Relaxed crystal structures

TaSeS (P3m1), relaxed in vdW-DF3-opt2:
{"group": "P3m1", "cell": {"a": 3.402, "c": 6.055}, "sites": [["Ta", "1a", 0, 0, 0], ["S", "1b", "1/3", "2/3", 0.2484], ["Se", "1c", "2/3", "1/3", 0.7187]]}

TaSeS (P63mc), relaxed in vdW-DF3-opt2:
{"group": "P6_3mc", "cell": {"a": 3.378, "c": 12.281}, "sites": [["Ta", "2a", 0, 0, 0.25], ["S", "2b", "1/3", "2/3", 0.1267], ["Se", "2b", "1/3", "2/3", 0.3907]]}

Cu2SeS (P-6m2), relaxed in vdW-DF3-opt2:
{"group": "P-6m2", "cell": {"a": 3.899, "c": 16.889}, "sites": [["Cu", "1e", "2/3", "1/3", 0], ["S", "1c", "1/3", "2/3", 0], ["Cu", "2h", "1/3", "2/3", 0.1391], ["S", "2g", 0, 0, 0.1759], ["Se", "2g", 0, 0, 0.311], ["Cu", "2i", "2/3", "1/3", 0.3541], ["Se", "1f", "2/3", "1/3", 0.5], ["Cu", "1d", "1/3", "2/3", 0.5]]}

YSeS (P4/nmm), relaxed in vdW-DF3-opt2:
{"group": "P4/nmm", "origin": 2, "cell": {"a": 3.959, "c": 8.035}, "sites": [["Y", "2c", 0.25, 0.25, 0.2874], ["S", "2c", 0.25, 0.25, 0.6324], ["Se", "2a", 0.75, 0.25, 0]]}

LuSeS (P4/nmm), relaxed in vdW-DF3-opt2:
{"group": "P4/nmm", "origin": 2, "cell": {"a": 3.919, "c": 7.882}, "sites": [["Lu", "2c", 0.25, 0.25, 0.286], ["S", "2c", 0.25, 0.25, 0.6304], ["Se", "2a", 0.75, 0.25, 0]]}

YSe2S (Cmcm), relaxed in vdW-DF3-opt2:
{"group": "Cmcm", "cell": {"a": 3.844, "b": 23.557, "c": 3.845}, "sites": [["Y", "4c", 0, 0.1759, 0.25], ["S", "4c", 0, 0.2949, 0.25], ["Se", "4c", 0, 0.9263, 0.25], ["Se", "4c", 0, 0.5737, 0.25]]}

LuSe2S (Cmcm), relaxed in vdW-DF3-opt2:
{"group": "Cmcm", "cell": {"a": 3.805, "b": 23.279, "c": 3.806}, "sites": [["Lu", "4c", 0, 0.1764, 0.25], ["S", "4c", 0, 0.294, 0.25], ["Se", "4c", 0, 0.9253, 0.25], ["Se", "4c", 0, 0.5747, 0.25]]}

ScSe2S (Cmcm), relaxed in vdW-DF3-opt2:
{"group": "Cmcm", "cell": {"a": 3.749, "b": 22.709, "c": 3.749}, "sites": [["Sc", "4c", 0, 0.1778, 0.25], ["S", "4c", 0, 0.293, 0.25], ["Se", "4c", 0, 0.9234, 0.25], ["Se", "4c", 0, 0.5766, 0.25]]}

LuSeS2 (Cmcm), relaxed in vdW-DF3-opt2:
{"group": "Cmcm", "cell": {"a": 3.727, "b": 23.116, "c": 3.684}, "sites": [["Lu", "4c", 0, 0.1736, 0.25], ["S", "4c", 0, 0.294, 0.25], ["S", "4c", 0, 0.923, 0.25], ["Se", "4c", 0, 0.5716, 0.25]]}

LuSe2S (Cmcm), relaxed in r2SCAN:
{"group": "Cmcm", "cell": {"a": 3.813, "b": 23.897, "c": 3.814}, "sites": [["Lu", "4c", 0, 0.1777, 0.25], ["S", "4c", 0, 0.2931, 0.25], ["Se", "4c", 0, 0.9217, 0.25], ["Se", "4c", 0, 0.5783, 0.25]]}
